Relaxed structures from a DFT study of these cases:
- a 2-atom Al cluster on α-cristobalite SiO2(101) with 4.9 F per nm²
- a single Al adatom on α-cristobalite SiO2(101) with 4.9 F per nm²
- a 3-atom Al cluster on α-cristobalite SiO2(101) with 4.9 F per nm²
- a 4-atom Al cluster on α-cristobalite SiO2(101) with 4.9 F per nm²
- a 5-atom Al cluster on α-cristobalite SiO2(101) with 4.9 F per nm²
- a 6-atom Al cluster on α-cristobalite SiO2(101) with 4.9 F per nm²

They can include metastable forms and reference structures, such as a clean host or a free molecule. Learned potentials proposed many of the starting structures, and made any amorphous part.

A slab (AlF8H8O56Si32, net moment 1 μB), relaxed in r2SCAN+rVV10 with the first 40 atoms held:
105
Lattice="12.8567 0 0 -2.0524 12.6918 0 0 0 26.7" pbc="T T F"
H 7.08 2.814 2
H 3.353 5.987 2
H -0.375 9.16 2
H 8.755 12.333 2
H 1.73 0.184 2.474
H 10.859 3.357 2.474
H 7.132 6.53 2.474
H 3.405 9.703 2.474
O 5.86 1.102 3.332
O 2.133 4.275 3.332
O 11.262 7.448 3.332
O 7.535 10.621 3.332
Si 6.589 2.542 3.355
Si 2.862 5.715 3.355
Si -0.866 8.888 3.355
Si 8.264 12.061 3.355
Si 2.254 0.294 3.843
O 9.267 0.518 3.774
Si 11.383 3.467 3.843
O 5.539 3.691 3.774
Si 7.656 6.64 3.843
O 1.812 6.864 3.774
Si 3.929 9.813 3.843
O 10.941 10.037 3.774
O 0 2.816 3.898
O 9.129 5.989 3.898
O 5.402 9.162 3.898
O 1.675 12.335 3.898
Si 5.232 0.017 4.345
O 2.383 1.84 4.29
Si 1.505 3.19 4.345
O 11.512 5.013 4.29
Si 10.634 6.363 4.345
O 7.785 8.186 4.29
Si 6.907 9.536 4.345
O 4.058 11.359 4.29
O 7.806 2.578 4.414
O 4.078 5.75 4.414
O 0.351 8.923 4.414
O 9.48 12.096 4.414
Si 9.103 1.719 4.843
Si 5.376 4.891 4.847
Si 1.649 8.064 4.846
Si 10.778 11.237 4.848
O 10.409 2.672 4.869
O 6.68 5.847 4.867
O 2.953 9.02 4.867
O -0.774 12.193 4.867
O 5.27 0.65 5.833
O 1.536 3.814 5.836
O 10.663 6.999 5.831
O 6.939 10.169 5.832
O 8.892 1.126 6.329
O 5.177 4.294 6.332
O 1.45 7.467 6.331
O 10.575 10.644 6.332
Si 4.727 0.372 7.326
O 0.272 2.093 7.343
Si 0.996 3.538 7.331
O 9.386 5.275 7.31
Si 10.114 6.718 7.324
O 5.65 8.456 7.322
Si 6.402 9.887 7.326
O 1.947 11.622 7.323
O 3.678 1.524 7.743
O -0.057 4.688 7.743
O 9.058 7.857 7.749
O 5.357 11.047 7.742
Si 9.528 1.282 7.806
Si 5.799 4.447 7.819
Si 2.069 7.615 7.819
Si -1.656 10.776 7.819
O 10.996 0.619 7.851
O 7.27 3.784 7.876
O 3.54 6.953 7.879
O -0.175 10.134 7.854
O 9.675 2.831 8.233
O 5.946 6.001 8.233
O 2.221 9.169 8.238
Si 12.499 0.971 8.312
Si 8.776 4.164 8.302
Si 5.046 7.332 8.306
Si 1.326 10.503 8.301
O -1.52 12.328 8.251
O 5.946 0.417 8.385
O 2.218 3.592 8.384
O 11.337 6.755 8.377
O 7.621 9.927 8.378
O 8.555 0.51 8.837
Si 3.517 2.735 8.801
O 4.823 3.673 8.839
Si -0.219 5.903 8.797
O 1.088 6.841 8.834
Si 8.915 9.071 8.814
O 10.25 9.965 8.828
Si 5.197 12.258 8.793
F 12.498 1.54 9.783
F 8.806 4.73 9.769
F 5.073 7.894 9.775
F 1.344 11.066 9.77
F 3.302 2.15 10.239
F -0.432 5.321 10.237
F 8.693 8.47 10.244
F 5.01 11.685 10.243
Al 8.197 12.447 11.607

A slab (AlF8H8O56Si32, net moment 1 μB), relaxed in r2SCAN+rVV10 with the first 40 atoms held:
105
Lattice="12.8567 0 0 -2.0524 12.6918 0 0 0 26.7" pbc="T T F"
H 7.08 2.814 2
H 3.353 5.987 2
H -0.375 9.16 2
H 8.755 12.333 2
H 1.73 0.184 2.474
H 10.859 3.357 2.474
H 7.132 6.53 2.474
H 3.405 9.703 2.474
O 5.86 1.102 3.332
O 2.133 4.275 3.332
O 11.262 7.448 3.332
O 7.535 10.621 3.332
Si 6.589 2.542 3.355
Si 2.862 5.715 3.355
Si -0.866 8.888 3.355
Si 8.264 12.061 3.355
Si 2.254 0.294 3.843
O 9.267 0.518 3.774
Si 11.383 3.467 3.843
O 5.539 3.691 3.774
Si 7.656 6.64 3.843
O 1.812 6.864 3.774
Si 3.929 9.813 3.843
O 10.941 10.037 3.774
O 0 2.816 3.898
O 9.129 5.989 3.898
O 5.402 9.162 3.898
O 1.675 12.335 3.898
Si 5.232 0.017 4.345
O 2.383 1.84 4.29
Si 1.505 3.19 4.345
O 11.512 5.013 4.29
Si 10.634 6.363 4.345
O 7.785 8.186 4.29
Si 6.907 9.536 4.345
O 4.058 11.359 4.29
O 7.806 2.578 4.414
O 4.078 5.75 4.414
O 0.351 8.923 4.414
O 9.48 12.096 4.414
Si 9.104 1.718 4.846
Si 5.376 4.892 4.846
Si 1.65 8.065 4.845
Si 10.778 11.238 4.845
O 10.408 2.674 4.866
O 6.681 5.846 4.865
O 2.953 9.021 4.865
O -0.775 12.193 4.865
O 5.26 0.65 5.832
O 1.534 3.824 5.831
O 10.669 6.99 5.835
O 6.936 10.162 5.835
O 8.905 1.122 6.33
O 5.175 4.299 6.332
O 1.449 7.472 6.33
O 10.578 10.644 6.331
Si 4.71 0.377 7.324
O 0.23 2.115 7.309
Si 0.982 3.545 7.319
O 9.37 5.285 7.319
Si 10.114 6.718 7.325
O 5.652 8.451 7.332
Si 6.388 9.888 7.327
O 1.916 11.635 7.32
O 3.664 1.528 7.744
O -0.056 4.707 7.737
O 9.075 7.881 7.734
O 5.344 11.047 7.736
Si 9.516 1.277 7.82
Si 5.79 4.447 7.821
Si 2.067 7.631 7.817
Si -1.664 10.8 7.818
O 10.985 0.615 7.892
O 7.262 3.79 7.88
O 3.534 6.969 7.878
O -0.194 10.138 7.884
O 9.664 2.832 8.23
O 5.932 5.999 8.242
O 2.214 9.186 8.227
O -1.519 12.355 8.228
Si 12.494 0.995 8.302
Si 8.767 4.164 8.305
Si 5.038 7.333 8.319
Si 1.314 10.514 8.305
O 5.929 0.413 8.38
O 2.195 3.573 8.379
O 11.322 6.748 8.395
O 7.607 9.936 8.383
O 8.533 0.507 8.835
Si 3.504 2.74 8.802
O 4.821 3.657 8.832
Si -0.216 5.916 8.793
O 1.068 6.877 8.829
Si 8.91 9.086 8.796
O 10.212 10.03 8.835
Si 5.179 12.255 8.796
F 12.54 1.564 9.768
F 8.804 4.723 9.773
F 5.074 7.904 9.782
F 1.345 11.072 9.775
F 3.286 2.143 10.24
F -0.401 5.329 10.24
F 8.703 8.498 10.233
F 4.969 11.671 10.234
Al 2.394 4.874 11.986

A slab (AlF8H8O56Si32, net moment 1 μB), relaxed in r2SCAN+rVV10 with the first 40 atoms held:
105
Lattice="12.8567 0 0 -2.0524 12.6918 0 0 0 26.7" pbc="T T F"
H 7.08 2.814 2
H 3.353 5.987 2
H -0.375 9.16 2
H 8.755 12.333 2
H 1.73 0.184 2.474
H 10.859 3.357 2.474
H 7.132 6.53 2.474
H 3.405 9.703 2.474
O 5.86 1.102 3.332
O 2.133 4.275 3.332
O 11.262 7.448 3.332
O 7.535 10.621 3.332
Si 6.589 2.542 3.355
Si 2.862 5.715 3.355
Si -0.866 8.888 3.355
Si 8.264 12.061 3.355
Si 2.254 0.294 3.843
O 9.267 0.518 3.774
Si 11.383 3.467 3.843
O 5.539 3.691 3.774
Si 7.656 6.64 3.843
O 1.812 6.864 3.774
Si 3.929 9.813 3.843
O 10.941 10.037 3.774
O 0 2.816 3.898
O 9.129 5.989 3.898
O 5.402 9.162 3.898
O 1.675 12.335 3.898
Si 5.232 0.017 4.345
O 2.383 1.84 4.29
Si 1.505 3.19 4.345
O 11.512 5.013 4.29
Si 10.634 6.363 4.345
O 7.785 8.186 4.29
Si 6.907 9.536 4.345
O 4.058 11.359 4.29
O 7.806 2.578 4.414
O 4.078 5.75 4.414
O 0.351 8.923 4.414
O 9.48 12.096 4.414
Si 9.104 1.718 4.846
Si 5.376 4.892 4.846
Si 1.649 8.065 4.845
Si 10.779 11.236 4.848
O 10.408 2.674 4.867
O 6.68 5.846 4.867
O 2.953 9.02 4.867
O -0.775 12.194 4.865
O 5.267 0.653 5.83
O 1.536 3.828 5.83
O 10.659 6.992 5.833
O 6.932 10.165 5.834
O 8.904 1.126 6.333
O 5.171 4.298 6.332
O 1.444 7.472 6.331
O 10.593 10.634 6.331
Si 4.7 0.384 7.315
O 0.2 2.144 7.307
Si 0.965 3.566 7.316
O 9.35 5.301 7.331
Si 10.096 6.735 7.324
O 5.622 8.469 7.325
Si 6.37 9.902 7.323
O 1.9 11.643 7.307
O 3.654 1.545 7.714
O -0.065 4.739 7.718
O 9.054 7.898 7.723
O 5.328 11.068 7.722
Si 9.503 1.289 7.827
Si 5.774 4.457 7.825
Si 2.053 7.634 7.821
Si -1.669 10.813 7.829
O 10.971 0.627 7.916
O 7.243 3.795 7.9
O 3.518 6.964 7.895
O -0.199 10.15 7.926
O 9.65 2.846 8.231
O 5.921 6.013 8.234
O 2.21 9.191 8.222
O -1.516 12.382 8.181
Si 12.486 1.009 8.298
Si 8.752 4.177 8.315
Si 5.026 7.345 8.313
Si 1.317 10.523 8.306
O 5.904 0.42 8.388
O 2.175 3.589 8.385
O 11.31 6.777 8.387
O 7.578 9.942 8.391
O 8.509 0.526 8.837
Si 3.484 2.742 8.784
O 4.782 3.689 8.835
Si -0.238 5.933 8.793
O 1.061 6.88 8.84
Si 8.891 9.1 8.793
O 10.184 10.05 8.825
Si 5.161 12.266 8.793
F 12.562 1.575 9.767
F 8.79 4.732 9.786
F 5.061 7.904 9.781
F 1.415 11.095 9.774
F 3.27 2.131 10.213
F -0.443 5.328 10.224
F 8.689 8.499 10.226
F 4.954 11.668 10.226
Al -0.639 12.101 11.97

A slab (AlF8H8O56Si32, net moment 1 μB), relaxed in r2SCAN+rVV10 with the first 40 atoms held:
105
Lattice="12.8567 0 0 -2.0524 12.6918 0 0 0 26.7" pbc="T T F"
H 7.08 2.814 2
H 3.353 5.987 2
H -0.375 9.16 2
H 8.755 12.333 2
H 1.73 0.184 2.474
H 10.859 3.357 2.474
H 7.132 6.53 2.474
H 3.405 9.703 2.474
O 5.86 1.102 3.332
O 2.133 4.275 3.332
O 11.262 7.448 3.332
O 7.535 10.621 3.332
Si 6.589 2.542 3.355
Si 2.862 5.715 3.355
Si -0.866 8.888 3.355
Si 8.264 12.061 3.355
Si 2.254 0.294 3.843
O 9.267 0.518 3.774
Si 11.383 3.467 3.843
O 5.539 3.691 3.774
Si 7.656 6.64 3.843
O 1.812 6.864 3.774
Si 3.929 9.813 3.843
O 10.941 10.037 3.774
O 0 2.816 3.898
O 9.129 5.989 3.898
O 5.402 9.162 3.898
O 1.675 12.335 3.898
Si 5.232 0.017 4.345
O 2.383 1.84 4.29
Si 1.505 3.19 4.345
O 11.512 5.013 4.29
Si 10.634 6.363 4.345
O 7.785 8.186 4.29
Si 6.907 9.536 4.345
O 4.058 11.359 4.29
O 7.806 2.578 4.414
O 4.078 5.75 4.414
O 0.351 8.923 4.414
O 9.48 12.096 4.414
Si 9.103 1.72 4.842
Si 5.376 4.892 4.846
Si 1.649 8.065 4.846
Si 10.778 11.237 4.847
O 10.408 2.672 4.867
O 6.68 5.847 4.865
O 2.953 9.02 4.866
O -0.774 12.193 4.865
O 5.269 0.648 5.833
O 1.537 3.816 5.835
O 10.664 6.995 5.832
O 6.938 10.167 5.832
O 8.891 1.126 6.327
O 5.179 4.297 6.332
O 1.449 7.47 6.331
O 10.578 10.645 6.332
Si 4.727 0.366 7.326
O 0.27 2.091 7.332
Si 0.996 3.535 7.328
O 9.383 5.276 7.314
Si 10.117 6.716 7.325
O 5.655 8.448 7.318
Si 6.401 9.881 7.326
O 1.948 11.617 7.321
O 3.678 1.516 7.746
O -0.057 4.683 7.744
O 9.067 7.862 7.747
O 5.354 11.037 7.746
O 10.996 0.62 7.848
Si 9.526 1.28 7.804
Si 5.797 4.446 7.82
Si 2.067 7.614 7.819
Si -1.657 10.78 7.82
O 7.268 3.786 7.88
O 3.539 6.955 7.875
O -0.178 10.136 7.862
O 9.669 2.828 8.234
O 5.939 5.998 8.241
O 2.214 9.166 8.244
O -1.52 12.333 8.249
Si 12.498 0.974 8.305
Si 8.775 4.163 8.305
Si 5.044 7.332 8.305
Si 1.324 10.503 8.303
O 5.948 0.41 8.383
O 2.217 3.583 8.381
O 11.34 6.75 8.377
O 7.618 9.921 8.379
O 8.557 0.501 8.833
Si 3.516 2.729 8.8
O 4.821 3.667 8.835
Si -0.218 5.898 8.797
O 1.089 6.834 8.831
Si 8.917 9.072 8.813
O 10.244 9.977 8.829
Si 5.198 12.251 8.793
F 12.498 1.548 9.773
F 8.808 4.726 9.771
F 5.069 7.9 9.77
F 1.347 11.07 9.769
F 3.301 2.149 10.239
F -0.429 5.319 10.236
F 8.699 8.469 10.241
F 5.012 11.684 10.245
Al 8.126 12.492 11.562

A slab (AlF8H8O56Si32, net moment 1 μB), relaxed in PBEsol with the first 40 atoms held:
105
Lattice="12.8567 0 0 -2.0524 12.6918 0 0 0 26.7" pbc="T T F"
H 7.08 2.814 2
H 3.353 5.987 2
H -0.375 9.16 2
H 8.755 12.333 2
H 1.73 0.184 2.474
H 10.859 3.357 2.474
H 7.132 6.53 2.474
H 3.405 9.703 2.474
O 5.86 1.102 3.332
O 2.133 4.275 3.332
O 11.262 7.448 3.332
O 7.535 10.621 3.332
Si 6.589 2.542 3.355
Si 2.862 5.715 3.355
Si -0.866 8.888 3.355
Si 8.264 12.061 3.355
Si 2.254 0.294 3.843
O 9.267 0.518 3.774
Si 11.383 3.467 3.843
O 5.539 3.691 3.774
Si 7.656 6.64 3.843
O 1.812 6.864 3.774
Si 3.929 9.813 3.843
O 10.941 10.037 3.774
O 0 2.816 3.898
O 9.129 5.989 3.898
O 5.402 9.162 3.898
O 1.675 12.335 3.898
Si 5.232 0.017 4.345
O 2.383 1.84 4.29
Si 1.505 3.19 4.345
O 11.512 5.013 4.29
Si 10.634 6.363 4.345
O 7.785 8.186 4.29
Si 6.907 9.536 4.345
O 4.058 11.359 4.29
O 7.806 2.578 4.414
O 4.078 5.75 4.414
O 0.351 8.923 4.414
O 9.48 12.096 4.414
Si 9.106 1.718 4.855
O 10.414 2.674 4.883
Si 5.379 4.891 4.858
O 6.686 5.848 4.882
Si 1.652 8.064 4.858
O 2.959 9.022 4.882
Si 10.781 11.236 4.86
O -0.768 12.194 4.881
O 5.269 0.642 5.846
O 1.533 3.805 5.849
O 10.662 6.991 5.844
O 6.938 10.161 5.844
O 8.891 1.134 6.352
O 5.179 4.302 6.355
O 1.453 7.474 6.354
O 10.58 10.65 6.356
Si 10.12 6.729 7.349
Si 4.734 0.38 7.351
O 0.271 2.1 7.399
Si 1.001 3.544 7.357
O 9.383 5.285 7.36
O 5.646 8.464 7.372
Si 6.407 9.894 7.351
O 1.946 11.63 7.376
Si 9.534 1.291 7.835
O 3.684 1.541 7.763
Si 5.803 4.457 7.849
O -0.053 4.704 7.763
Si 2.074 7.625 7.85
O 9.064 7.879 7.769
O 5.361 11.064 7.759
O 11.001 0.613 7.877
O 7.273 3.778 7.913
O 3.543 6.945 7.915
O -0.171 10.126 7.894
Si -1.65 10.786 7.851
O 9.691 2.841 8.278
O 5.963 6.011 8.278
O 2.24 9.178 8.283
O -1.496 12.339 8.295
O 5.957 0.442 8.415
Si 12.497 0.972 8.37
O 2.227 3.617 8.413
Si 8.777 4.17 8.356
O 11.345 6.779 8.408
Si 5.046 7.338 8.361
O 7.626 9.952 8.412
Si 1.327 10.507 8.359
Si 3.523 2.746 8.835
Si -0.214 5.914 8.83
Si 8.921 9.087 8.85
Si 5.206 12.269 8.826
O 8.565 0.528 8.888
O 4.832 3.688 8.886
O 1.095 6.856 8.881
O 10.259 9.985 8.88
F 8.799 4.716 9.837
F 5.063 7.882 9.844
F 1.339 11.053 9.842
F 12.485 1.529 9.854
F 3.3 2.16 10.279
F -0.433 5.329 10.277
F 8.693 8.479 10.285
F 5.011 11.695 10.284
Al 8.188 12.304 11.5

A slab (AlF8H8O56Si32, net moment 1 μB), relaxed in rev-vdW-DF2 with the first 40 atoms held:
105
Lattice="12.8567 0 0 -2.0524 12.6918 0 0 0 26.7" pbc="T T F"
H 7.08 2.814 2
H 3.353 5.987 2
H -0.375 9.16 2
H 8.755 12.333 2
H 1.73 0.184 2.474
H 10.859 3.357 2.474
H 7.132 6.53 2.474
H 3.405 9.703 2.474
O 5.86 1.102 3.332
O 2.133 4.275 3.332
O 11.262 7.448 3.332
O 7.535 10.621 3.332
Si 6.589 2.542 3.355
Si 2.862 5.715 3.355
Si -0.866 8.888 3.355
Si 8.264 12.061 3.355
Si 2.254 0.294 3.843
O 9.267 0.518 3.774
Si 11.383 3.467 3.843
O 5.539 3.691 3.774
Si 7.656 6.64 3.843
O 1.812 6.864 3.774
Si 3.929 9.813 3.843
O 10.941 10.037 3.774
O 0 2.816 3.898
O 9.129 5.989 3.898
O 5.402 9.162 3.898
O 1.675 12.335 3.898
Si 5.232 0.017 4.345
O 2.383 1.84 4.29
Si 1.505 3.19 4.345
O 11.512 5.013 4.29
Si 10.634 6.363 4.345
O 7.785 8.186 4.29
Si 6.907 9.536 4.345
O 4.058 11.359 4.29
O 7.806 2.578 4.414
O 4.078 5.75 4.414
O 0.351 8.923 4.414
O 9.48 12.096 4.414
Si 9.104 1.716 4.861
O 10.416 2.673 4.893
Si 5.378 4.888 4.865
O 6.688 5.848 4.892
Si 1.65 8.061 4.865
O 2.961 9.021 4.892
Si 10.779 11.233 4.866
O -0.767 12.193 4.891
O 5.269 0.655 5.845
O 1.536 3.821 5.847
O 10.663 7.002 5.843
O 6.94 10.173 5.843
O 8.88 1.114 6.354
O 5.169 4.283 6.358
O 1.442 7.456 6.357
O 10.568 10.631 6.358
Si 4.713 0.376 7.343
Si 0.983 3.542 7.347
O 9.375 5.266 7.329
Si 10.101 6.722 7.341
O 5.639 8.446 7.338
Si 6.388 9.889 7.343
O 1.936 11.614 7.342
O 0.263 2.085 7.357
Si 9.528 1.265 7.838
O 3.649 1.529 7.756
O -0.087 4.693 7.755
O 9.03 7.865 7.759
O 5.326 11.051 7.751
O 10.998 0.58 7.877
O 7.27 3.747 7.913
Si 5.799 4.433 7.853
O 3.54 6.915 7.914
Si 2.069 7.601 7.854
O -0.174 10.095 7.893
Si -1.656 10.762 7.855
Si 12.502 0.96 8.346
O 9.699 2.82 8.275
Si 8.78 4.152 8.341
O 5.97 5.993 8.274
Si 5.049 7.322 8.344
O 2.246 9.16 8.278
Si 1.329 10.492 8.342
O -1.491 12.322 8.288
O 5.93 0.437 8.422
O 2.2 3.611 8.421
O 11.318 6.773 8.417
O 7.598 9.946 8.421
Si 3.497 2.733 8.838
Si -0.24 5.9 8.834
Si 5.178 12.255 8.828
O 8.553 0.501 8.89
O 4.817 3.667 8.889
O 1.08 6.836 8.883
Si 8.895 9.07 8.852
O 10.239 9.967 8.882
F 12.495 1.54 9.827
F 8.81 4.724 9.819
F 5.075 7.894 9.823
F 1.349 11.064 9.821
F 3.272 2.133 10.283
F -0.459 5.301 10.28
F 8.665 8.45 10.287
F 4.98 11.665 10.284
Al 8.153 12.387 11.707

A slab (Al2F8H8O56Si32, net moment 2 μB), relaxed in r2SCAN+rVV10 with the first 40 atoms held:
106
Lattice="12.8567 0 0 -2.0524 12.6918 0 0 0 26.7" pbc="T T F"
H 7.08 2.814 2
H 3.353 5.987 2
H -0.375 9.16 2
H 8.755 12.333 2
H 1.73 0.184 2.474
H 10.859 3.357 2.474
H 7.132 6.53 2.474
H 3.405 9.703 2.474
O 5.86 1.102 3.332
O 2.133 4.275 3.332
O 11.262 7.448 3.332
O 7.535 10.621 3.332
Si 6.589 2.542 3.355
Si 2.862 5.715 3.355
Si -0.866 8.888 3.355
Si 8.264 12.061 3.355
Si 2.254 0.294 3.843
O 9.267 0.518 3.774
Si 11.383 3.467 3.843
O 5.539 3.691 3.774
Si 7.656 6.64 3.843
O 1.812 6.864 3.774
Si 3.929 9.813 3.843
O 10.941 10.037 3.774
O 0 2.816 3.898
O 9.129 5.989 3.898
O 5.402 9.162 3.898
O 1.675 12.335 3.898
Si 5.232 0.017 4.345
O 2.383 1.84 4.29
Si 1.505 3.19 4.345
O 11.512 5.013 4.29
Si 10.634 6.363 4.345
O 7.785 8.186 4.29
Si 6.907 9.536 4.345
O 4.058 11.359 4.29
O 7.806 2.578 4.414
O 4.078 5.75 4.414
O 0.351 8.923 4.414
O 9.48 12.096 4.414
Si 9.104 1.718 4.847
Si 5.377 4.893 4.844
Si 1.649 8.064 4.846
Si 10.778 11.237 4.846
O 10.409 2.673 4.866
O 6.681 5.847 4.866
O 2.953 9.02 4.866
O -0.774 12.192 4.866
O 5.263 0.645 5.835
O 1.537 3.818 5.835
O 10.665 6.994 5.832
O 6.936 10.166 5.833
O 8.899 1.128 6.333
O 5.177 4.299 6.33
O 1.446 7.469 6.332
O 10.575 10.641 6.33
Si 4.707 0.361 7.322
O 0.23 2.105 7.309
Si 0.97 3.541 7.319
O 9.378 5.272 7.309
Si 10.108 6.713 7.321
O 5.631 8.455 7.311
Si 6.375 9.891 7.32
O 1.908 11.621 7.313
O 3.656 1.518 7.731
O -0.07 4.701 7.73
O 9.06 7.869 7.731
O 5.328 11.047 7.726
Si 9.507 1.272 7.826
Si 5.793 4.458 7.817
Si 2.055 7.62 7.823
Si -1.675 10.792 7.821
O 10.98 0.613 7.889
O 7.261 3.798 7.887
O 3.525 6.958 7.892
O -0.204 10.13 7.893
O 9.654 2.825 8.248
O 5.93 6.01 8.237
O 2.199 9.174 8.241
O -1.526 12.347 8.235
Si 12.487 0.989 8.304
Si 8.77 4.166 8.315
Si 5.033 7.341 8.308
Si 1.304 10.507 8.308
O 5.914 0.402 8.392
O 2.18 3.57 8.391
O 11.322 6.758 8.384
O 7.587 9.923 8.384
O 8.531 0.484 8.831
Si 3.498 2.736 8.773
O 4.796 3.679 8.818
Si -0.233 5.905 8.796
O 1.071 6.846 8.834
Si 8.894 9.075 8.794
O 10.194 10.022 8.831
Si 5.17 12.245 8.803
F 12.534 1.56 9.768
F 8.827 4.763 9.767
F 5.071 7.914 9.771
F 1.343 11.082 9.771
F 3.321 2.152 10.229
F -0.44 5.312 10.231
F 8.69 8.487 10.231
F 4.963 11.633 10.229
Al 6.363 2.556 11.661
Al 4.093 3.135 13.004

A slab (Al2F8H8O56Si32, net moment 2 μB), relaxed in r2SCAN+rVV10 with the first 40 atoms held:
106
Lattice="12.8567 0 0 -2.0524 12.6918 0 0 0 26.7" pbc="T T F"
H 7.08 2.814 2
H 3.353 5.987 2
H -0.375 9.16 2
H 8.755 12.333 2
H 1.73 0.184 2.474
H 10.859 3.357 2.474
H 7.132 6.53 2.474
H 3.405 9.703 2.474
O 5.86 1.102 3.332
O 2.133 4.275 3.332
O 11.262 7.448 3.332
O 7.535 10.621 3.332
Si 6.589 2.542 3.355
Si 2.862 5.715 3.355
Si -0.866 8.888 3.355
Si 8.264 12.061 3.355
Si 2.254 0.294 3.843
O 9.267 0.518 3.774
Si 11.383 3.467 3.843
O 5.539 3.691 3.774
Si 7.656 6.64 3.843
O 1.812 6.864 3.774
Si 3.929 9.813 3.843
O 10.941 10.037 3.774
O 0 2.816 3.898
O 9.129 5.989 3.898
O 5.402 9.162 3.898
O 1.675 12.335 3.898
Si 5.232 0.017 4.345
O 2.383 1.84 4.29
Si 1.505 3.19 4.345
O 11.512 5.013 4.29
Si 10.634 6.363 4.345
O 7.785 8.186 4.29
Si 6.907 9.536 4.345
O 4.058 11.359 4.29
O 7.806 2.578 4.414
O 4.078 5.75 4.414
O 0.351 8.923 4.414
O 9.48 12.096 4.414
Si 9.104 1.718 4.846
Si 5.376 4.893 4.845
Si 1.649 8.064 4.848
Si 10.778 11.237 4.846
O 10.408 2.673 4.867
O 6.681 5.846 4.867
O 2.953 9.02 4.866
O -0.774 12.193 4.867
O 5.256 0.651 5.834
O 1.533 3.821 5.833
O 10.668 6.994 5.833
O 6.939 10.165 5.834
O 8.901 1.122 6.331
O 5.175 4.299 6.331
O 1.449 7.471 6.334
O 10.575 10.641 6.331
Si 4.713 0.347 7.323
O 0.246 2.096 7.31
Si 0.979 3.537 7.32
O 9.388 5.268 7.312
Si 10.118 6.71 7.323
O 5.661 8.43 7.307
Si 6.388 9.873 7.322
O 1.93 11.598 7.301
O -0.067 4.686 7.745
O 9.065 7.86 7.737
O 5.336 11.023 7.74
Si 9.516 1.265 7.821
O 3.645 1.478 7.761
Si 5.798 4.44 7.817
Si 2.065 7.611 7.825
Si -1.666 10.786 7.82
O 10.988 0.604 7.884
O 7.27 3.783 7.87
O 3.538 6.955 7.879
O -0.195 10.124 7.881
O 9.664 2.817 8.245
O -1.518 12.34 8.24
Si 12.495 0.982 8.303
Si 8.775 4.156 8.304
O 5.932 5.988 8.258
Si 5.043 7.328 8.312
O 2.208 9.163 8.253
Si 1.314 10.496 8.302
O 5.927 0.394 8.384
O 2.204 3.57 8.372
O 11.331 6.753 8.386
O 7.603 9.921 8.385
O 8.535 0.485 8.832
Si 3.506 2.719 8.78
O 4.826 3.63 8.814
Si -0.225 5.898 8.804
O 1.078 6.838 8.832
Si 8.906 9.068 8.799
O 10.21 10.01 8.834
Si 5.179 12.235 8.798
F 12.535 1.554 9.768
F 8.801 4.729 9.768
F 5.09 7.933 9.762
F 1.343 11.089 9.759
F 3.29 2.18 10.247
F -0.442 5.314 10.241
F 8.698 8.485 10.237
F 4.97 11.655 10.238
Al 3.427 5.097 11.812
Al 4.107 2.812 13.112

A slab (Al2F8H8O56Si32, net moment 2 μB), relaxed in r2SCAN+rVV10 with the first 40 atoms held:
106
Lattice="12.8567 0 0 -2.0524 12.6918 0 0 0 26.7" pbc="T T F"
H 7.08 2.814 2
H 3.353 5.987 2
H -0.375 9.16 2
H 8.755 12.333 2
H 1.73 0.184 2.474
H 10.859 3.357 2.474
H 7.132 6.53 2.474
H 3.405 9.703 2.474
O 5.86 1.102 3.332
O 2.133 4.275 3.332
O 11.262 7.448 3.332
O 7.535 10.621 3.332
Si 6.589 2.542 3.355
Si 2.862 5.715 3.355
Si -0.866 8.888 3.355
Si 8.264 12.061 3.355
Si 2.254 0.294 3.843
O 9.267 0.518 3.774
Si 11.383 3.467 3.843
O 5.539 3.691 3.774
Si 7.656 6.64 3.843
O 1.812 6.864 3.774
Si 3.929 9.813 3.843
O 10.941 10.037 3.774
O 0 2.816 3.898
O 9.129 5.989 3.898
O 5.402 9.162 3.898
O 1.675 12.335 3.898
Si 5.232 0.017 4.345
O 2.383 1.84 4.29
Si 1.505 3.19 4.345
O 11.512 5.013 4.29
Si 10.634 6.363 4.345
O 7.785 8.186 4.29
Si 6.907 9.536 4.345
O 4.058 11.359 4.29
O 7.806 2.578 4.414
O 4.078 5.75 4.414
O 0.351 8.923 4.414
O 9.48 12.096 4.414
Si 9.104 1.719 4.846
Si 5.376 4.891 4.847
Si 1.649 8.064 4.846
Si 10.778 11.237 4.846
O 10.409 2.673 4.867
O 6.681 5.846 4.868
O 2.953 9.02 4.868
O -0.775 12.193 4.868
O 5.264 0.649 5.833
O 1.536 3.818 5.835
O 10.664 6.996 5.833
O 6.936 10.166 5.834
O 8.902 1.125 6.33
O 5.175 4.295 6.332
O 1.447 7.468 6.331
O 10.572 10.641 6.329
Si 4.707 0.368 7.321
O 0.252 2.104 7.33
Si 0.986 3.545 7.326
O 9.372 5.277 7.311
Si 10.106 6.717 7.322
O 5.645 8.45 7.318
Si 6.385 9.888 7.325
O 1.914 11.624 7.307
O 3.66 1.527 7.731
O -0.065 4.699 7.731
O 9.053 7.865 7.736
O 5.335 11.04 7.738
Si 9.512 1.279 7.822
Si 5.791 4.446 7.822
Si 2.061 7.62 7.821
Si -1.667 10.777 7.818
O 10.985 0.616 7.877
O 7.261 3.784 7.885
O 3.531 6.955 7.886
O -0.192 10.125 7.874
O 9.669 2.833 8.234
O 5.935 6 8.238
O 2.211 9.174 8.235
O -1.525 12.334 8.24
Si 12.494 0.976 8.296
Si 8.769 4.164 8.307
Si 5.039 7.333 8.309
Si 1.312 10.507 8.3
O 5.914 0.402 8.391
O 2.202 3.591 8.386
O 11.323 6.756 8.383
O 7.602 9.928 8.384
O 8.52 0.509 8.824
Si 3.503 2.733 8.796
O 4.81 3.669 8.836
Si -0.229 5.906 8.794
O 1.074 6.849 8.834
Si 8.9 9.072 8.805
O 10.22 9.989 8.828
Si 5.173 12.25 8.798
F 12.535 1.539 9.778
F 8.801 4.74 9.77
F 5.073 7.901 9.775
F 1.343 11.078 9.765
F 3.289 2.142 10.232
F -0.435 5.312 10.23
F 8.686 8.473 10.236
F 4.972 11.666 10.239
Al 8.88 12.466 11.693
Al 10.827 2.422 12.297
